Relaxed structures from a DFT study of the etch step (*Ge)(*GeH)2GeH + HF(g) → (*Ge)(*GeH)2GeF + H2(g) (HF replacing H) on Ge(110), with one H on each top Ge atom

They can include metastable forms, forms that only their symmetry keeps from distorting, and reference structures, such as a clean host or a free molecule. Many lattices were held, and may come from another functional. Learned potentials proposed many of the starting structures, and made any amorphous part.

A slab (1 F, 60 Ge and 25 H atoms), relaxed in r2SCAN+rVV10 with the first 24 atoms held:
86
Lattice="11.9997 0 0 0 11.3135 0 0 0 25" pbc="T T F"
H 2 0.518 6
H 6 0.518 6
H 10 0.518 6
H 0 3.724 6
H 4 3.724 6
H 8 3.724 6
H 2 6.175 6
H 6 6.175 6
H 10 6.175 6
H 0 9.381 6
H 4 9.381 6
H 8 9.381 6
Ge 2 1.414 7.253
Ge 6 1.414 7.253
Ge 10 1.414 7.253
Ge 0 2.828 7.253
Ge 4 2.828 7.253
Ge 8 2.828 7.253
Ge 2 7.071 7.253
Ge 6 7.071 7.253
Ge 10 7.071 7.253
Ge 0 8.485 7.253
Ge 4 8.485 7.253
Ge 8 8.485 7.253
Ge 2.001 0 9.238
Ge 9.999 0.001 9.238
Ge 3.999 4.242 9.24
Ge 7.999 4.242 9.24
Ge 11.999 4.242 9.24
Ge 1.999 5.656 9.238
Ge 5.999 5.656 9.239
Ge 9.999 5.656 9.238
Ge 0.001 9.9 9.239
Ge 4 9.897 9.24
Ge 8.001 9.898 9.239
Ge 6 11.312 9.237
Ge 1.997 1.413 11.236
Ge 5.996 1.414 11.233
Ge 9.997 1.414 11.236
Ge 3.996 2.833 11.243
Ge 7.996 2.833 11.244
Ge 11.997 2.832 11.242
Ge 2.002 7.066 11.238
Ge 6.003 7.065 11.241
Ge 10.004 7.066 11.237
Ge 0.004 8.486 11.237
Ge 4.003 8.482 11.237
Ge 8.003 8.483 11.235
Ge 7.995 4.25 13.242
Ge 11.998 4.238 13.246
Ge 3.998 4.25 13.242
Ge 1.994 5.659 13.242
Ge 10.001 5.658 13.24
Ge 3.995 9.89 13.237
Ge 8.003 9.893 13.234
Ge 11.998 9.895 13.236
Ge 1.999 11.31 13.23
Ge 5.998 11.301 13.223
Ge 9.999 11.312 13.23
Ge 5.997 5.671 13.255
Ge 1.995 1.417 15.213
Ge 5.995 1.447 15.178
Ge 9.998 1.418 15.214
Ge 3.984 2.817 15.217
Ge 8.006 2.815 15.216
Ge 11.997 2.806 15.222
Ge 1.996 7.086 15.22
Ge 5.997 7.1 15.24
Ge 9.999 7.086 15.217
Ge 3.991 8.478 15.226
Ge 8.004 8.477 15.22
Ge 11.997 8.474 15.219
H 5.996 0.549 16.45
H 2.004 0.511 16.469
H 9.99 0.512 16.47
H 4.001 3.708 16.483
H 7.991 3.707 16.482
H 11.998 3.707 16.481
H 1.994 6.177 16.474
H 5.999 6.188 16.49
H 9.999 6.178 16.472
H 3.965 9.398 16.469
H 8.033 9.397 16.463
H 11.996 9.384 16.472
H 6.019 10.56 17.583
F 6.019 9.883 18.22

A slab (1 F, 60 Ge and 25 H atoms), relaxed in r2SCAN+rVV10 with the first 24 atoms held:
86
Lattice="11.9997 0 0 0 11.3135 0 0 0 25" pbc="T T F"
H 2 0.518 6
H 6 0.518 6
H 10 0.518 6
H 0 3.724 6
H 4 3.724 6
H 8 3.724 6
H 2 6.175 6
H 6 6.175 6
H 10 6.175 6
H 0 9.381 6
H 4 9.381 6
H 8 9.381 6
Ge 2 1.414 7.253
Ge 6 1.414 7.253
Ge 10 1.414 7.253
Ge 0 2.828 7.253
Ge 4 2.828 7.253
Ge 8 2.828 7.253
Ge 2 7.071 7.253
Ge 6 7.071 7.253
Ge 10 7.071 7.253
Ge 0 8.485 7.253
Ge 4 8.485 7.253
Ge 8 8.485 7.253
Ge 2.001 0.001 9.239
Ge 10.003 0 9.239
Ge 0.005 4.241 9.242
Ge 4.004 4.244 9.239
Ge 8.005 4.245 9.239
Ge 2.004 5.658 9.238
Ge 6.004 5.658 9.238
Ge 10.007 5.657 9.238
Ge 0.003 9.897 9.242
Ge 4 9.898 9.24
Ge 8.004 9.897 9.24
Ge 6.002 11.309 9.23
Ge 2.009 1.412 11.238
Ge 6.01 1.418 11.217
Ge 10.009 1.414 11.238
Ge 0.01 2.832 11.244
Ge 4.008 2.833 11.239
Ge 8.011 2.834 11.239
Ge 2.008 7.068 11.237
Ge 6.007 7.069 11.238
Ge 10.01 7.066 11.237
Ge 0.009 8.486 11.241
Ge 4.007 8.488 11.242
Ge 8.011 8.485 11.24
Ge 2.01 -0.001 13.237
Ge 10.011 0.002 13.236
Ge 0.009 4.241 13.246
Ge 4.007 4.247 13.239
Ge 8.008 4.249 13.238
Ge 2.005 5.662 13.241
Ge 6.007 5.665 13.245
Ge 10.011 5.661 13.239
Ge 0.009 9.897 13.241
Ge 4.008 9.896 13.244
Ge 8.016 9.895 13.239
Ge 6.012 11.301 13.2
Ge 6.013 1.472 15.132
Ge 2.003 1.416 15.223
Ge 10.017 1.417 15.223
Ge 0.01 2.81 15.226
Ge 3.987 2.822 15.227
Ge 8.036 2.827 15.227
Ge 2.014 7.093 15.216
Ge 6.011 7.095 15.224
Ge 10.004 7.088 15.218
Ge 0.007 8.47 15.221
Ge 4.013 8.483 15.231
Ge 8.01 8.483 15.228
F 6.015 0.359 16.521
H 2.003 0.509 16.477
H 10.011 0.512 16.478
H 0.009 3.714 16.484
H 4.004 3.727 16.481
H 8.015 3.732 16.481
H 2.008 6.181 16.468
H 6.011 6.181 16.474
H 10.004 6.175 16.469
H 0.007 9.378 16.475
H 4.005 9.393 16.48
H 8.016 9.394 16.477
H 6.022 2.1 18.41
H 6.021 2.811 18.632

A slab (1 F, 60 Ge and 25 H atoms), relaxed in r2SCAN+rVV10 with the first 24 atoms held:
86
Lattice="11.9997 0 0 0 11.3135 0 0 0 25" pbc="T T F"
H 2 0.518 6
H 6 0.518 6
H 10 0.518 6
H 0 3.724 6
H 4 3.724 6
H 8 3.724 6
H 2 6.175 6
H 6 6.175 6
H 10 6.175 6
H 0 9.381 6
H 4 9.381 6
H 8 9.381 6
Ge 2 1.414 7.253
Ge 6 1.414 7.253
Ge 10 1.414 7.253
Ge 0 2.828 7.253
Ge 4 2.828 7.253
Ge 8 2.828 7.253
Ge 2 7.071 7.253
Ge 6 7.071 7.253
Ge 10 7.071 7.253
Ge 0 8.485 7.253
Ge 4 8.485 7.253
Ge 8 8.485 7.253
Ge 1.997 0 9.238
Ge 5.998 0 9.237
Ge 9.998 -0.001 9.238
Ge 3.998 4.242 9.241
Ge 7.999 4.244 9.238
Ge 11.998 4.243 9.239
Ge 1.998 5.656 9.238
Ge 5.997 5.656 9.238
Ge 9.998 5.657 9.238
Ge 3.998 9.9 9.239
Ge 7.997 9.899 9.239
Ge 11.998 9.899 9.239
Ge 1.995 1.412 11.235
Ge 5.996 1.413 11.234
Ge 9.995 1.41 11.236
Ge 3.995 2.83 11.242
Ge 7.996 2.831 11.236
Ge 11.994 2.829 11.237
Ge 1.997 7.065 11.238
Ge 5.994 7.064 11.239
Ge 9.995 7.069 11.236
Ge 3.995 8.486 11.238
Ge 7.993 8.485 11.238
Ge 11.996 8.486 11.239
Ge 1.993 0.006 13.238
Ge 6.003 0.005 13.234
Ge 9.998 0.001 13.237
Ge 8.001 4.24 13.237
Ge 11.995 4.239 13.236
Ge 2 5.647 13.232
Ge 5.997 5.649 13.236
Ge 9.999 5.659 13.235
Ge 3.998 9.911 13.23
Ge 7.999 9.898 13.235
Ge 11.998 9.898 13.236
Ge 3.999 4.227 13.252
Ge 1.992 1.423 15.222
Ge 6.007 1.421 15.216
Ge 9.999 1.429 15.215
Ge 4.001 2.797 15.237
Ge 7.999 2.813 15.214
Ge 11.998 2.816 15.216
Ge 1.99 7.072 15.212
Ge 6.013 7.074 15.217
Ge 10.001 7.082 15.217
Ge 4.001 8.445 15.182
Ge -0.001 8.471 15.217
Ge 8.004 8.473 15.217
H 1.962 0.505 16.465
H 6.041 0.508 16.455
H 10.001 0.52 16.47
H -0.001 3.723 16.471
H 4.006 3.706 16.49
H 7.999 3.719 16.47
H 2.009 6.175 16.473
H 5.997 6.177 16.478
H 10.001 6.175 16.472
H 4 9.338 16.464
H 0.007 9.371 16.476
H 8 9.375 16.476
H 4.007 10.641 17.539
F 4.008 0.023 18.158

A slab (1 F, 60 Ge and 25 H atoms), relaxed in r2SCAN+rVV10 with the first 24 atoms held:
86
Lattice="11.9997 0 0 0 11.3135 0 0 0 25" pbc="T T F"
H 2 0.518 6
H 6 0.518 6
H 10 0.518 6
H 0 3.724 6
H 4 3.724 6
H 8 3.724 6
H 2 6.175 6
H 6 6.175 6
H 10 6.175 6
H 0 9.381 6
H 4 9.381 6
H 8 9.381 6
Ge 2 1.414 7.253
Ge 6 1.414 7.253
Ge 10 1.414 7.253
Ge 0 2.828 7.253
Ge 4 2.828 7.253
Ge 8 2.828 7.253
Ge 2 7.071 7.253
Ge 6 7.071 7.253
Ge 10 7.071 7.253
Ge 0 8.485 7.253
Ge 4 8.485 7.253
Ge 8 8.485 7.253
Ge 2.002 0 9.238
Ge 6.003 -0.001 9.236
Ge 10.003 0.001 9.237
Ge 0.003 4.245 9.238
Ge 4.004 4.242 9.241
Ge 8.005 4.244 9.239
Ge 2.004 5.657 9.238
Ge 6.004 5.656 9.237
Ge 10.004 5.659 9.239
Ge 0.001 9.899 9.24
Ge 4.003 9.899 9.24
Ge 8.003 9.9 9.239
Ge 2.009 1.413 11.236
Ge 6.012 1.418 11.229
Ge 10.012 1.412 11.236
Ge 0.01 2.834 11.239
Ge 4.009 2.833 11.241
Ge 8.014 2.833 11.24
Ge 2.01 7.072 11.235
Ge 6.011 7.068 11.236
Ge 10.009 7.069 11.239
Ge 0.009 8.489 11.242
Ge 4.012 8.488 11.239
Ge 8.01 8.489 11.239
Ge 2.011 0.001 13.234
Ge 10.014 0.007 13.237
Ge 0.01 4.245 13.239
Ge 4.01 4.249 13.239
Ge 8.011 4.238 13.245
Ge 2.009 5.663 13.234
Ge 6.014 5.659 13.237
Ge 10.008 5.66 13.24
Ge 0.011 9.899 13.243
Ge 4.011 9.899 13.239
Ge 8.016 9.9 13.238
Ge 6.013 11.309 13.218
Ge 2.004 1.425 15.215
Ge 6.007 1.447 15.175
Ge 10.017 1.42 15.225
Ge 0.009 2.818 15.217
Ge 3.998 2.819 15.216
Ge 8.023 2.815 15.232
Ge 2.008 7.087 15.215
Ge 6.01 7.086 15.215
Ge 10.006 7.088 15.22
Ge 0.007 8.472 15.223
Ge 4.009 8.471 15.217
Ge 8.007 8.477 15.22
H 5.964 0.504 16.419
H 2.01 0.519 16.471
H 10.029 0.505 16.469
H 0.015 3.722 16.474
H 4.019 3.713 16.48
H 7.996 3.718 16.486
H 2.012 6.177 16.468
H 6.01 6.179 16.47
H 10.002 6.18 16.475
H 0.009 9.377 16.48
H 4.011 9.378 16.474
H 8.004 9.386 16.475
H 7.164 0.742 17.604
F 7.846 0.965 18.197

A slab (1 F, 60 Ge and 25 H atoms), relaxed in r2SCAN+rVV10 with the first 24 atoms held:
86
Lattice="11.9997 0 0 0 11.3135 0 0 0 25" pbc="T T F"
H 2 0.518 6
H 6 0.518 6
H 10 0.518 6
H 0 3.724 6
H 4 3.724 6
H 8 3.724 6
H 2 6.175 6
H 6 6.175 6
H 10 6.175 6
H 0 9.381 6
H 4 9.381 6
H 8 9.381 6
Ge 2 1.414 7.253
Ge 6 1.414 7.253
Ge 10 1.414 7.253
Ge 0 2.828 7.253
Ge 4 2.828 7.253
Ge 8 2.828 7.253
Ge 2 7.071 7.253
Ge 6 7.071 7.253
Ge 10 7.071 7.253
Ge 0 8.485 7.253
Ge 4 8.485 7.253
Ge 8 8.485 7.253
Ge 1.996 0 9.239
Ge 9.995 0.001 9.238
Ge 3.996 4.242 9.241
Ge 7.997 4.244 9.24
Ge 11.996 4.242 9.24
Ge 1.996 5.656 9.237
Ge 5.997 5.657 9.239
Ge 9.996 5.657 9.238
Ge 3.997 9.899 9.24
Ge 7.997 9.898 9.241
Ge 11.995 9.9 9.239
Ge 5.997 11.312 9.235
Ge 1.989 1.415 11.236
Ge 5.991 1.417 11.228
Ge 9.99 1.413 11.235
Ge 3.989 2.833 11.241
Ge 7.992 2.834 11.241
Ge 11.988 2.834 11.24
Ge 1.991 7.069 11.234
Ge 5.995 7.066 11.241
Ge 9.992 7.066 11.239
Ge 3.994 8.483 11.237
Ge 7.993 8.487 11.241
Ge 11.991 8.488 11.238
Ge 1.996 0.001 13.233
Ge 10 0.005 13.234
Ge 7.996 4.237 13.249
Ge 11.994 4.244 13.24
Ge 3.993 4.251 13.238
Ge 1.991 5.662 13.236
Ge 5.998 5.658 13.245
Ge 9.993 5.66 13.242
Ge 3.993 9.895 13.235
Ge 8.002 9.9 13.239
Ge 11.996 9.898 13.237
Ge 5.996 11.305 13.216
Ge 1.995 1.425 15.213
Ge 5.99 1.448 15.169
Ge 10.013 1.411 15.226
Ge 3.985 2.823 15.215
Ge 8.015 2.802 15.232
Ge 11.998 2.816 15.217
Ge 1.995 7.087 15.215
Ge 5.999 7.09 15.221
Ge 9.996 7.091 15.22
Ge 3.997 8.472 15.218
Ge 7.997 8.48 15.223
Ge 11.998 8.476 15.22
H 5.931 0.506 16.413
H 2.003 0.52 16.47
H 10.033 0.495 16.468
H 0.003 3.719 16.475
H 4.009 3.714 16.48
H 7.988 3.698 16.492
H 1.998 6.177 16.469
H 6 6.183 16.477
H 9.996 6.183 16.475
H 0.002 9.383 16.475
H 3.995 9.381 16.472
H 7.998 9.39 16.476
H 7.169 0.544 17.524
F 7.879 0.593 18.127

A slab (1 F, 60 Ge and 23 H atoms), relaxed in r2SCAN+rVV10 with the first 24 atoms held:
84
Lattice="11.9997 0 0 0 11.3135 0 0 0 25" pbc="T T F"
H 2 0.518 6
H 6 0.518 6
H 10 0.518 6
H 0 3.724 6
H 4 3.724 6
H 8 3.724 6
H 2 6.175 6
H 6 6.175 6
H 10 6.175 6
H 0 9.381 6
H 4 9.381 6
H 8 9.381 6
Ge 2 1.414 7.253
Ge 6 1.414 7.253
Ge 10 1.414 7.253
Ge 0 2.828 7.253
Ge 4 2.828 7.253
Ge 8 2.828 7.253
Ge 2 7.071 7.253
Ge 6 7.071 7.253
Ge 10 7.071 7.253
Ge 0 8.485 7.253
Ge 4 8.485 7.253
Ge 8 8.485 7.253
Ge 1.999 0 9.238
Ge 9.999 0.001 9.238
Ge 3.996 4.244 9.24
Ge 7.997 4.243 9.239
Ge 11.996 4.243 9.238
Ge 1.996 5.658 9.237
Ge 5.996 5.657 9.24
Ge 9.997 5.657 9.238
Ge 3.997 9.897 9.239
Ge 8.001 9.898 9.24
Ge 11.998 9.9 9.24
Ge 5.999 11.308 9.228
Ge 2 1.414 11.236
Ge 6.001 1.416 11.217
Ge 10 1.414 11.235
Ge 0 2.833 11.237
Ge 4 2.833 11.24
Ge 8.001 2.834 11.239
Ge 1.995 7.069 11.234
Ge 5.996 7.069 11.239
Ge 9.998 7.069 11.235
Ge 3.995 8.487 11.24
Ge 7.998 8.487 11.239
Ge 11.997 8.49 11.239
Ge 1.996 0.001 13.233
Ge 9.996 0.003 13.235
Ge 7.996 4.25 13.237
Ge 11.996 4.242 13.239
Ge 3.998 4.25 13.239
Ge 1.994 5.663 13.238
Ge 5.997 5.668 13.246
Ge 10 5.664 13.238
Ge 3.992 9.894 13.242
Ge 8.002 9.894 13.241
Ge 11.995 9.899 13.24
Ge 5.997 11.297 13.199
Ge 5.997 1.471 15.125
Ge 1.987 1.417 15.219
Ge 10.002 1.42 15.221
Ge 3.973 2.821 15.224
Ge 8.019 2.825 15.225
Ge 11.995 2.814 15.218
Ge 2.001 7.092 15.216
Ge 5.998 7.099 15.225
Ge 9.994 7.09 15.217
Ge 3.999 8.484 15.232
Ge 7.998 8.483 15.232
Ge 11.997 8.472 15.219
F 6.001 0.371 16.522
H 1.987 0.514 16.475
H 10 0.515 16.476
H 4 3.716 16.486
H 7.991 3.723 16.485
H 11.998 3.716 16.476
H 1.995 6.179 16.467
H 5.998 6.184 16.475
H 10.001 6.175 16.468
H 3.991 9.396 16.48
H 8.006 9.395 16.48
H 11.998 9.38 16.473
